Relaxed structures from a DFT study of S on Si's site in SiGe (F-43m)

They can include metastable forms and reference structures, such as a clean host or a free molecule. Learned potentials proposed many of the starting structures, and made any amorphous part.

A periodic cell (Ge128SSi127, charge +2), relaxed in r2SCAN:
256
Lattice="-11.0935 11.0935 11.0935 11.0935 -11.0935 11.0935 11.0935 11.0935 -11.0935" pbc="T T T"
Si 9.706 9.707 -9.706
Ge 8.317 8.323 -8.318
Ge 8.317 13.857 -8.318
Si 9.704 6.939 -6.931
Si 6.929 9.708 -6.93
Si 9.707 12.475 -6.931
Si 6.935 15.248 -6.935
Ge 13.866 5.549 -5.546
Ge 8.319 5.553 -5.544
Ge 5.542 8.319 -5.543
Ge 11.092 8.322 -5.546
Ge 8.319 11.092 -5.546
Ge 5.545 13.865 -5.546
Si 4.155 4.164 -4.156
Si 6.931 6.937 -4.157
Si 12.475 6.932 -4.162
Si 4.157 9.714 -4.157
Si 9.705 9.707 -4.159
Si 6.936 12.482 -4.162
Si 4.163 15.257 -4.163
Ge 2.773 2.772 -2.773
Ge 8.319 2.775 -2.767
Ge 13.866 2.774 -2.771
Ge 5.547 5.546 -2.773
Ge 11.093 5.543 -2.776
Ge 16.635 5.543 -2.777
Ge 2.772 8.308 -2.772
Ge 8.321 8.32 -2.773
Ge 13.86 8.32 -2.775
Ge 5.551 11.094 -2.775
Ge 11.09 11.093 -2.773
Ge 2.776 13.871 -2.777
Si 4.156 1.388 -1.383
Si 9.704 1.388 -1.381
Si 18.016 4.148 -1.396
Si 1.383 4.154 -1.384
Si 6.931 4.163 -1.383
Si 12.475 4.157 -1.387
Si 4.165 6.936 -1.384
Si 9.704 6.931 -1.389
Si 15.24 6.924 -1.396
Si 1.399 9.748 -1.4
Si 6.937 9.709 -1.388
Si 12.474 9.705 -1.388
Si 4.171 12.49 -1.396
Si 1.395 15.266 -1.396
Ge 0.064 8.255 -0.064
Ge 2.772 -0.002 0.001
Ge 8.317 0.002 0.003
Ge 13.866 0 0.002
Ge 0 2.764 -0.001
Ge 5.542 2.777 0
Ge 11.092 2.774 0.003
Ge 16.637 2.768 0.001
Ge 2.772 5.547 -0.011
Ge 8.321 5.546 0.001
Ge 13.86 5.545 0.001
Ge 5.555 8.319 -0.001
Ge 11.09 8.319 -0.001
Ge 2.799 11.096 -0.002
Ge 8.321 11.095 -0.001
Ge 0.001 13.894 -0.002
Ge 5.551 13.869 0.001
Ge 2.774 16.646 0.001
Ge 0 19.416 -0.001
Si 1.399 12.494 1.347
Si 4.159 -1.387 1.387
Si 9.706 -1.387 1.387
Si 15.252 -1.387 1.387
Si 1.387 1.382 1.389
Si 6.929 1.39 1.388
Si 12.482 1.39 1.386
Si 18.024 1.382 1.385
Si -1.388 4.143 1.387
Si 4.157 4.162 1.394
Si 9.706 4.16 1.387
Si 15.254 4.162 1.381
Si 1.399 6.92 1.428
Si 6.937 6.932 1.389
Si 12.474 6.932 1.385
S -1.388 9.707 1.387
Si 4.176 9.707 1.387
Si 9.705 9.707 1.387
Si 6.937 12.482 1.385
Si -1.388 15.271 1.387
Si 4.157 15.252 1.38
Si 1.387 18.032 1.385
Ge 2.772 -2.771 2.774
Ge 13.866 -2.773 2.772
Ge 0 -0.002 2.776
Ge 5.545 0 2.772
Ge 11.094 0.002 2.771
Ge 16.639 -0.002 2.774
Ge 2.774 2.768 2.774
Ge 8.319 2.774 2.772
Ge 13.869 2.777 2.775
Ge 0.001 5.52 2.777
Ge 5.551 5.545 2.774
Ge 11.09 5.546 2.774
Ge -2.84 8.255 2.839
Ge 2.799 8.318 2.777
Ge 8.321 8.319 2.776
Ge 13.856 8.319 2.775
Ge 5.555 11.095 2.775
Ge 11.09 11.095 2.776
Ge 0.064 11.159 2.839
Ge -2.777 13.894 2.777
Ge 2.772 13.867 2.786
Ge 5.542 16.637 2.775
Ge 0 16.65 2.775
Si 15.249 -4.156 4.162
Si 1.388 -1.388 4.163
Si 6.931 -1.388 4.155
Si 12.48 -1.385 4.155
Si 4.162 1.383 4.162
Si 9.707 1.388 4.155
Si 15.255 1.388 4.157
Si 1.395 4.148 4.17
Si 6.936 4.157 4.162
Si 12.48 4.163 4.157
Si -1.348 6.92 4.174
Si 4.171 6.924 4.171
Si 9.707 6.931 4.163
Si 15.246 6.936 4.158
Si -4.175 9.747 4.174
Si 1.399 9.666 4.174
Si 6.937 9.705 4.162
Si 12.474 9.709 4.162
Si -1.428 12.494 4.174
Si 4.165 12.478 4.158
Si -4.171 15.266 4.17
Si 1.383 15.26 4.158
Si 6.931 15.251 4.157
Si 4.156 18.026 4.157
Ge 13.866 -5.547 5.546
Ge 5.544 -2.773 5.542
Ge 11.094 -2.775 5.537
Ge 8.317 0.002 5.537
Ge 13.868 0 5.542
Ge -0.001 2.768 5.549
Ge 5.545 2.774 5.546
Ge 11.092 2.775 5.542
Ge -2.786 5.547 5.547
Ge 13.864 5.546 5.548
Ge -5.548 8.308 5.547
Ge 5.551 8.32 5.549
Ge 11.09 8.32 5.548
Ge 2.772 11.106 5.547
Ge 8.321 11.094 5.548
Ge 0.011 13.867 5.547
Ge 5.547 13.868 5.548
Ge 2.775 0.001 5.551
Ge 2.776 5.543 5.551
Ge 8.318 5.543 5.551
Ge 0.001 8.318 5.575
Ge -2.777 11.096 5.575
Ge -5.552 13.871 5.551
Si 9.699 -6.931 6.936
Si 6.922 -4.17 6.921
Si 12.476 -4.157 6.928
Si 4.161 -1.393 6.936
Si 9.705 -1.386 6.917
Si 1.387 1.383 6.937
Si 6.935 1.384 6.928
Si 12.489 1.397 6.921
Si -1.381 4.162 6.932
Si 4.163 4.156 6.938
Si 9.712 4.158 6.936
Si -4.159 6.936 6.94
Si 1.395 6.924 6.947
Si 6.936 6.932 6.937
Si 12.48 6.937 6.931
Si -6.933 9.714 6.932
Si 4.157 9.7 6.932
Si 9.706 9.707 6.934
Si -4.171 12.49 6.946
Si 1.383 12.478 6.94
Si 6.931 12.477 6.931
Si 4.155 15.25 6.93
Si -1.395 15.251 6.932
Si -1.388 9.707 6.951
Ge 11.104 -5.546 8.321
Ge 8.316 -2.776 8.293
Ge 5.546 0.012 8.321
Ge 11.095 0.003 8.293
Ge -2.775 2.777 8.317
Ge 2.771 2.774 8.32
Ge 8.307 2.773 8.321
Ge -5.549 5.546 8.322
Ge -0.001 5.545 8.326
Ge 5.545 5.548 8.32
Ge 11.092 5.553 8.319
Ge -8.318 8.319 8.317
Ge -2.776 8.319 8.331
Ge 2.774 8.32 8.326
Ge 8.319 8.322 8.32
Ge -5.55 11.094 8.326
Ge 0 11.095 8.331
Ge 5.542 11.095 8.317
Ge 11.092 11.092 8.32
Ge 8.319 13.861 8.319
Si 9.665 -4.173 9.694
Si 6.918 -1.427 9.693
Si -1.387 1.389 9.705
Si 4.153 1.384 9.71
Si 9.746 1.401 9.694
Si -4.158 4.163 9.706
Si 1.387 4.157 9.711
Si 6.935 4.166 9.71
Si -6.932 6.937 9.706
Si -1.386 6.932 9.713
Si 4.162 6.932 9.711
Si 9.707 6.939 9.706
Si -9.705 9.708 9.705
Si -4.163 9.709 9.712
Si 1.387 9.705 9.713
Si 6.929 9.706 9.705
Si 4.156 12.477 9.706
Si 9.704 12.475 9.706
Ge 8.254 0.065 11.029
Ge 8.316 -5.574 11.091
Ge 5.518 -2.776 11.091
Ge 2.762 0.002 11.093
Ge -0.003 2.774 11.094
Ge 5.546 2.773 11.082
Ge -2.775 5.546 11.096
Ge 2.776 5.543 11.093
Ge 8.317 5.557 11.093
Ge -5.548 8.32 11.096
Ge 0 8.319 11.097
Ge 5.545 8.322 11.094
Ge 8.317 11.091 11.093
Si 6.918 -4.174 12.44
Si 4.142 -1.387 12.481
Si 1.38 1.388 12.483
Si 6.918 1.401 12.521
Si -1.388 4.16 12.481
Si 4.161 4.158 12.487
Si -4.164 6.931 12.479
Si 1.388 6.931 12.482
Si 6.931 6.939 12.483
Ge 5.546 -5.546 13.879
Ge 5.518 0.003 13.87
Ge -2.773 2.774 13.867
Ge 2.766 2.775 13.867
Ge -0.001 5.546 13.865
Ge 5.544 5.553 13.867
Ge -2.776 8.319 13.865
Si -1.39 6.932 15.249
Si -1.389 1.39 15.257
Si 4.146 1.397 15.264
Si 1.382 4.163 15.255
Ge 2.766 0 16.643
Ge 0 2.777 16.644
Ge -2.775 5.545 16.635
Si 1.382 1.388 18.03

A periodic cell (Ge128SSi127, charge +1, net moment 1 μB), relaxed in r2SCAN:
256
Lattice="-11.0935 11.0935 11.0935 11.0935 -11.0935 11.0935 11.0935 11.0935 -11.0935" pbc="T T T"
Si 9.705 9.71 -9.705
Ge 8.318 8.324 -8.32
Si 9.7 6.941 -6.927
Si 6.931 9.709 -6.932
Ge 8.317 5.549 -5.544
Ge 13.871 5.549 -5.544
Ge 5.546 8.321 -5.547
Ge 11.093 8.324 -5.545
Ge 8.32 11.094 -5.547
Si 4.157 4.161 -4.158
Si 9.7 4.166 -4.152
Si 15.251 4.158 -4.158
Si 6.93 6.936 -4.157
Si 12.475 6.936 -4.158
Si 9.705 9.709 -4.158
Si 6.935 12.485 -4.162
Si 4.166 15.26 -4.168
Ge 2.773 2.773 -2.773
Ge 8.318 2.774 -2.769
Ge 13.867 2.774 -2.768
Ge 5.546 5.547 -2.773
Ge 11.093 5.549 -2.769
Ge 2.778 8.318 -2.776
Ge 8.32 8.321 -2.773
Ge 5.549 11.089 -2.776
Si 4.16 1.388 -1.387
Si 9.705 1.388 -1.384
Si 15.254 1.385 -1.384
Si 6.931 4.161 -1.384
Si 12.478 4.161 -1.384
Si 18.024 4.158 -1.388
Si 4.157 6.932 -1.384
Si 9.705 6.935 -1.384
Si 15.25 6.932 -1.388
Si 6.935 9.709 -1.384
Si 4.172 12.505 -1.399
Si 1.411 15.266 -1.399
Ge 2.847 11.02 -0.073
Ge 2.773 0.002 0
Ge 8.319 0 0.001
Ge 13.866 0 0.002
Ge 19.413 0.001 0
Ge -0.001 2.772 0
Ge 5.546 2.773 0
Ge 11.093 2.774 0.002
Ge 16.64 2.773 0.001
Ge 2.774 5.541 -0.001
Ge 8.32 5.547 0
Ge 13.866 5.547 0.001
Ge 5.549 8.318 -0.005
Ge 11.094 8.32 0
Ge 8.325 11.093 -0.001
Ge 5.563 13.869 -0.002
Ge 2.775 16.657 -0.002
Si 4.16 -1.384 1.386
Si 9.706 -1.387 1.386
Si 15.253 -1.387 1.388
Si 1.386 1.387 1.387
Si 6.933 1.387 1.387
Si 12.48 1.387 1.387
Si 18.026 1.387 1.387
Si 4.16 4.157 1.388
Si 9.706 4.16 1.388
Si 15.253 4.16 1.386
Si 1.386 6.923 1.387
Si 6.935 6.931 1.391
Si 12.48 6.933 1.387
Si 4.172 9.694 1.412
Si 9.709 9.706 1.388
S 1.386 12.48 1.387
Si 6.943 12.48 1.387
Si -1.4 15.266 1.412
Si 4.172 15.266 1.362
Si 1.386 18.037 1.387
Ge 2.774 -2.768 2.775
Ge 8.319 -2.773 2.773
Ge 13.866 -2.773 2.773
Ge -0.001 0.002 2.774
Ge 5.546 0.001 2.773
Ge 11.093 0 2.772
Ge 16.64 0 2.773
Ge -2.774 2.773 2.773
Ge 2.773 2.772 2.774
Ge 8.319 2.773 2.773
Ge 13.866 2.774 2.772
Ge -0.002 5.541 2.775
Ge 5.548 5.543 2.774
Ge 11.093 5.547 2.773
Ge -2.776 8.318 2.778
Ge 2.775 8.304 2.776
Ge 8.323 8.318 2.774
Ge -0.074 11.02 2.847
Ge 5.563 11.092 2.776
Ge 2.846 13.94 2.847
Ge -0.003 16.657 2.776
Si 4.157 -4.158 4.158
Si 15.25 -4.158 4.161
Si 1.385 -1.384 4.161
Si 6.931 -1.388 4.158
Si 12.478 -1.387 4.157
Si -1.388 1.388 4.161
Si 4.16 1.386 4.161
Si 9.705 1.385 4.157
Si 15.254 1.388 4.157
Si -4.159 4.161 4.158
Si 1.387 4.157 4.161
Si 6.935 4.158 4.162
Si 12.481 4.161 4.157
Si -1.385 6.932 4.158
Si 4.166 6.926 4.166
Si 9.709 6.932 4.161
Si 1.411 9.694 4.173
Si 6.941 9.701 4.166
Si -1.4 12.505 4.173
Si 4.172 12.455 4.173
Si -4.169 15.26 4.166
Si 1.361 15.266 4.173
Ge 8.32 -5.547 5.546
Ge 13.866 -5.547 5.547
Ge 5.546 -2.773 5.546
Ge 11.092 -2.775 5.543
Ge 2.773 0.001 5.547
Ge 8.318 0 5.543
Ge 13.867 -0.001 5.541
Ge 0 2.773 5.547
Ge 5.546 2.773 5.547
Ge 11.092 2.774 5.541
Ge 16.642 2.774 5.543
Ge -2.773 5.547 5.546
Ge 2.773 5.543 5.549
Ge 8.32 5.546 5.547
Ge 13.867 5.549 5.543
Ge -5.547 8.321 5.546
Ge -0.005 8.318 5.55
Ge 5.549 8.318 5.549
Ge 11.093 8.32 5.547
Ge -2.777 11.089 5.55
Ge 8.323 11.093 5.549
Ge 5.549 13.872 5.55
Ge 2.775 11.092 5.563
Ge -0.003 13.869 5.563
Si 6.93 -4.163 6.931
Si 12.475 -4.162 6.931
Si 4.157 -1.388 6.932
Si 9.7 -1.393 6.926
Si 15.251 -1.384 6.932
Si 1.386 1.387 6.934
Si 6.931 1.382 6.932
Si 12.48 1.387 6.924
Si -1.385 4.161 6.932
Si 4.161 4.158 6.935
Si 9.708 4.158 6.932
Si -4.158 6.936 6.931
Si 1.391 6.931 6.936
Si 6.936 6.931 6.936
Si 12.484 6.936 6.932
Si -6.933 9.709 6.932
Si -1.385 9.709 6.936
Si 4.166 9.701 6.942
Si 9.709 9.706 6.935
Si -4.163 12.485 6.936
Si 1.386 12.48 6.944
Si 6.935 12.476 6.936
Ge 8.319 -8.32 8.32
Ge 11.092 -5.55 8.318
Ge 5.546 -5.547 8.32
Ge 2.773 -2.773 8.32
Ge 8.317 -2.776 8.318
Ge 0 0 8.32
Ge 5.542 0 8.318
Ge 11.091 -0.002 8.304
Ge -2.77 2.774 8.318
Ge 2.772 2.773 8.32
Ge 8.317 2.778 8.318
Ge 13.868 2.775 8.304
Ge -5.545 5.549 8.318
Ge 0 5.547 8.32
Ge 5.546 5.546 8.321
Ge 11.088 5.549 8.318
Ge -8.32 8.324 8.318
Ge -2.773 8.321 8.32
Ge 2.773 8.318 8.324
Ge 8.32 8.32 8.321
Ge -5.547 11.094 8.32
Ge -0.002 11.093 8.326
Ge 5.548 11.093 8.324
Si 9.706 -9.708 9.707
Si 12.478 -6.936 9.706
Si 9.7 -4.168 9.701
Si 1.385 -1.387 9.707
Si 6.925 -1.393 9.701
Si 12.455 -1.399 9.695
Si -1.384 1.388 9.706
Si 4.157 1.385 9.706
Si 9.694 1.362 9.695
Si -4.153 4.166 9.701
Si 1.387 4.16 9.707
Si 6.931 4.158 9.709
Si -6.928 6.941 9.701
Si -1.385 6.935 9.706
Si 4.161 6.932 9.709
Si 9.708 6.935 9.709
Si -9.706 9.71 9.706
Si -4.159 9.709 9.706
Si 1.387 9.706 9.71
Si 6.935 9.706 9.709
Ge 11.019 2.847 11.02
Ge 8.318 -5.55 11.093
Ge 5.542 -2.775 11.093
Ge 11.091 -2.79 11.092
Ge 2.771 0 11.093
Ge 8.303 -0.002 11.092
Ge 0.001 2.774 11.093
Ge 5.541 2.774 11.093
Ge -2.77 5.549 11.093
Ge 2.772 5.547 11.094
Ge 8.317 5.549 11.089
Ge -5.545 8.324 11.093
Ge 0 8.32 11.095
Ge 5.546 8.32 11.094
Ge 11.092 8.326 11.093
Si 9.705 -6.936 12.479
Si 6.931 -4.162 12.476
Si 4.157 -1.387 12.479
Si 9.694 -1.399 12.455
Si 1.386 1.387 12.48
Si 6.923 1.387 12.48
Si -1.384 4.161 12.479
Si 4.157 4.161 12.482
Si -4.159 6.936 12.476
Si 1.386 6.933 12.48
Si 6.931 6.936 12.485
Ge 5.546 -5.547 13.867
Ge 2.772 -2.773 13.867
Ge 0.001 0 13.867
Ge 5.541 -0.001 13.868
Ge -2.768 2.774 13.868
Ge 2.771 2.774 13.867
Ge 8.303 2.775 13.869
Ge -5.545 5.549 13.872
Ge 0 5.547 13.867
Ge 5.542 5.549 13.867
Si 4.161 -4.158 15.251
Si 1.387 -1.387 15.254
Si 6.931 -1.384 15.252
Si -1.384 1.385 15.254
Si 4.157 1.388 15.255
Si -4.159 4.158 15.252
Si 1.385 4.16 15.254
Si -1.389 6.932 15.251
Ge 2.772 0 16.64
Ge 0 2.773 16.64
Ge 5.542 2.774 16.642
Si 1.386 1.387 18.027
Si -1.388 4.158 18.025
Ge 0 0.001 19.414

A periodic cell (Ge128SSi127), relaxed in r2SCAN:
256
Lattice="-11.0935 11.0935 11.0935 11.0935 -11.0935 11.0935 11.0935 11.0935 -11.0935" pbc="T T T"
Si 9.705 9.708 -9.705
Ge 8.317 8.323 -8.318
Si 9.703 6.938 -6.93
Si 6.931 9.709 -6.931
Ge 8.318 5.548 -5.545
Ge 13.864 5.55 -5.542
Ge 5.544 8.322 -5.544
Ge 11.091 8.323 -5.544
Ge 8.322 11.095 -5.549
Ge 5.548 13.868 -5.548
Si 4.157 4.161 -4.158
Si 9.703 4.163 -4.155
Si 6.93 6.935 -4.158
Si 12.476 6.939 -4.154
Si 4.157 9.709 -4.156
Si 9.704 9.709 -4.158
Si 6.938 12.483 -4.165
Si 4.162 15.257 -4.164
Ge 2.772 2.773 -2.773
Ge 8.317 2.774 -2.771
Ge 13.866 2.774 -2.772
Ge 5.544 5.548 -2.771
Ge 11.091 5.549 -2.771
Ge 16.637 5.545 -2.775
Ge 8.317 8.322 -2.771
Ge 5.549 11.096 -2.777
Si 4.157 1.387 -1.384
Si 9.705 1.388 -1.385
Si 15.253 1.385 -1.386
Si 1.384 4.159 -1.386
Si 6.931 4.161 -1.384
Si 12.478 4.16 -1.386
Si 18.025 4.158 -1.388
Si 4.157 6.936 -1.384
Si 9.704 6.934 -1.384
Si 15.251 6.932 -1.388
Si 6.929 9.709 -1.384
Si 4.169 12.492 -1.396
Si 1.397 15.263 -1.396
Ge 2.851 11.014 -0.079
Ge 2.771 0.001 0.002
Ge 8.319 0.001 0
Ge 13.865 0.001 0.001
Ge 19.413 0 0.001
Ge 0 2.772 0.002
Ge 5.545 2.774 0.001
Ge 11.094 2.772 0.001
Ge 16.639 2.773 0
Ge 2.773 5.545 0
Ge 8.322 5.544 0.002
Ge 13.865 5.546 0
Ge 5.549 8.316 0.003
Ge 11.092 8.32 0.001
Ge 8.32 11.093 0
Ge 5.552 13.869 -0.001
Ge 2.774 16.647 -0.001
Ge -0.002 19.415 0
Si 4.159 -1.386 1.386
Si 9.708 -1.385 1.387
Si 15.251 -1.385 1.388
Si 1.385 1.387 1.387
Si 6.932 1.387 1.387
Si 12.479 1.387 1.387
Si 18.026 1.387 1.387
Si -1.388 4.159 1.386
Si 4.159 4.159 1.388
Si 9.708 4.158 1.388
Si 15.251 4.158 1.386
Si 1.385 6.93 1.387
Si 6.938 6.928 1.39
Si 12.479 6.933 1.387
Si 4.169 9.697 1.399
Si 9.706 9.706 1.388
S 1.385 12.48 1.387
Si 6.936 12.48 1.387
Si -1.398 15.263 1.399
Si 4.169 15.263 1.375
Si 1.385 18.031 1.387
Ge 2.773 -2.772 2.774
Ge 8.322 -2.77 2.772
Ge 13.865 -2.773 2.774
Ge 0 0.001 2.773
Ge 5.545 0 2.774
Ge 11.093 0.001 2.773
Ge 16.639 0 2.774
Ge -2.774 2.774 2.774
Ge 2.771 2.773 2.773
Ge 8.319 2.773 2.774
Ge 13.865 2.772 2.773
Ge -0.002 5.545 2.774
Ge 5.548 5.544 2.775
Ge 11.093 5.546 2.774
Ge 16.636 5.544 2.772
Ge 2.774 8.313 2.775
Ge 8.321 8.318 2.775
Ge 5.552 11.092 2.775
Ge -0.003 16.647 2.776
Ge -0.08 11.014 2.853
Ge 2.851 13.946 2.853
Si 15.251 -4.159 4.162
Si 1.384 -1.386 4.161
Si 6.931 -1.388 4.159
Si 12.478 -1.387 4.16
Si -1.386 1.387 4.159
Si 4.157 1.386 4.159
Si 9.705 1.386 4.16
Si 15.253 1.388 4.16
Si -4.16 4.161 4.159
Si 1.387 4.159 4.161
Si 6.933 4.158 4.162
Si 12.48 4.16 4.16
Si -1.386 6.936 4.158
Si 4.162 6.929 4.163
Si 9.708 6.932 4.162
Si -4.158 9.709 4.158
Si 1.397 9.697 4.17
Si 6.936 9.704 4.163
Si -1.398 12.492 4.17
Si 4.169 12.468 4.17
Si -4.165 15.256 4.163
Si 1.374 15.263 4.17
Si 6.929 15.251 4.158
Si 4.157 18.024 4.158
Ge 5.544 -2.775 5.545
Ge 11.091 -2.776 5.545
Ge 2.772 0 5.547
Ge 8.317 -0.001 5.545
Ge 13.866 0 5.546
Ge -0.001 2.774 5.547
Ge 5.543 2.772 5.545
Ge 11.092 2.774 5.546
Ge -2.773 5.549 5.545
Ge 2.773 5.544 5.549
Ge 8.321 5.545 5.549
Ge 13.867 5.549 5.545
Ge -5.546 8.322 5.545
Ge 5.547 8.319 5.548
Ge 11.094 8.323 5.544
Ge 8.321 11.092 5.549
Ge -5.55 13.868 5.549
Ge 0.001 8.316 5.551
Ge -2.779 11.095 5.551
Ge 2.774 11.092 5.554
Ge -0.003 13.868 5.554
Ge 5.549 13.865 5.551
Si 6.93 -4.162 6.932
Si 12.476 -4.166 6.928
Si 4.157 -1.388 6.933
Si 9.703 -1.39 6.93
Si 1.385 1.387 6.934
Si 6.927 1.384 6.928
Si 12.479 1.387 6.93
Si -1.386 4.162 6.933
Si 4.16 4.158 6.935
Si 9.708 4.158 6.937
Si -4.159 6.935 6.932
Si 1.388 6.928 6.94
Si 6.934 6.931 6.936
Si 12.482 6.939 6.928
Si -6.933 9.709 6.933
Si -1.386 9.709 6.931
Si 4.162 9.704 6.938
Si 9.707 9.705 6.935
Si -4.167 12.483 6.94
Si 1.386 12.48 6.937
Si 6.938 12.477 6.939
Si 4.157 15.251 6.931
Ge 8.322 -8.322 8.323
Ge 11.091 -5.549 8.318
Ge 2.771 -2.771 8.323
Ge 8.318 -2.775 8.319
Ge 13.864 -2.777 8.317
Ge -0.001 0 8.321
Ge 5.543 -0.001 8.318
Ge 11.091 -0.002 8.314
Ge -2.772 2.775 8.319
Ge 2.772 2.773 8.321
Ge 8.315 2.771 8.317
Ge 13.867 2.775 8.314
Ge -5.547 5.548 8.319
Ge 0 5.544 8.323
Ge 5.547 5.545 8.323
Ge 11.094 5.551 8.317
Ge -8.32 8.323 8.318
Ge -2.773 8.322 8.319
Ge 2.773 8.318 8.323
Ge 8.321 8.318 8.322
Ge -5.551 11.095 8.323
Ge -0.002 11.093 8.322
Ge 5.548 11.092 8.323
Si 9.708 -9.707 9.709
Si 9.703 -4.164 9.704
Si 1.385 -1.385 9.709
Si 6.928 -1.39 9.704
Si 12.467 -1.397 9.697
Si -1.387 1.388 9.707
Si 4.158 1.386 9.707
Si 9.696 1.375 9.697
Si -4.157 4.163 9.705
Si 1.386 4.158 9.709
Si 6.935 4.158 9.71
Si -6.932 6.938 9.704
Si -1.386 6.935 9.706
Si 4.16 6.932 9.709
Si 9.708 6.931 9.71
Si -9.707 9.708 9.707
Si -4.16 9.709 9.706
Si 1.387 9.707 9.708
Si 6.934 9.705 9.709
Ge 11.013 2.852 11.015
Ge 8.317 -5.549 11.093
Ge 5.543 -2.776 11.093
Ge 11.091 -2.78 11.092
Ge 2.771 0.001 11.095
Ge 8.312 -0.002 11.092
Ge 0 2.772 11.095
Ge 5.544 2.774 11.093
Ge -2.772 5.549 11.093
Ge 2.772 5.547 11.094
Ge 8.315 5.551 11.096
Ge -5.546 8.323 11.093
Ge -0.001 8.321 11.094
Ge 5.543 8.323 11.096
Si 6.927 -4.166 12.478
Si 4.158 -1.387 12.479
Si 9.696 -1.397 12.469
Si 1.386 1.387 12.481
Si 6.929 1.387 12.481
Si -1.387 4.16 12.48
Si 4.158 4.16 12.482
Si -4.156 6.939 12.478
Si 1.386 6.934 12.481
Si 6.927 6.939 12.484
Ge 2.772 -2.773 13.867
Ge 8.315 -2.777 13.865
Ge 0 0.001 13.866
Ge 5.544 -0.001 13.868
Ge -2.773 2.774 13.868
Ge 2.771 2.772 13.866
Ge 8.312 2.775 13.869
Ge -0.001 5.547 13.867
Ge 5.543 5.549 13.869
Ge -5.544 5.551 13.865
Si 4.16 -4.159 15.252
Si 1.386 -1.385 15.252
Si -1.387 1.385 15.254
Si 4.158 1.388 15.254
Si 1.385 4.158 15.252
Si -1.389 6.932 15.252
Ge 2.772 0 16.64
Ge -0.001 2.773 16.64
Ge -2.776 5.545 16.639
Ge 2.771 5.544 16.638
Si 1.386 1.387 18.027
Si -1.389 4.158 18.026
Ge -0.001 0 19.414
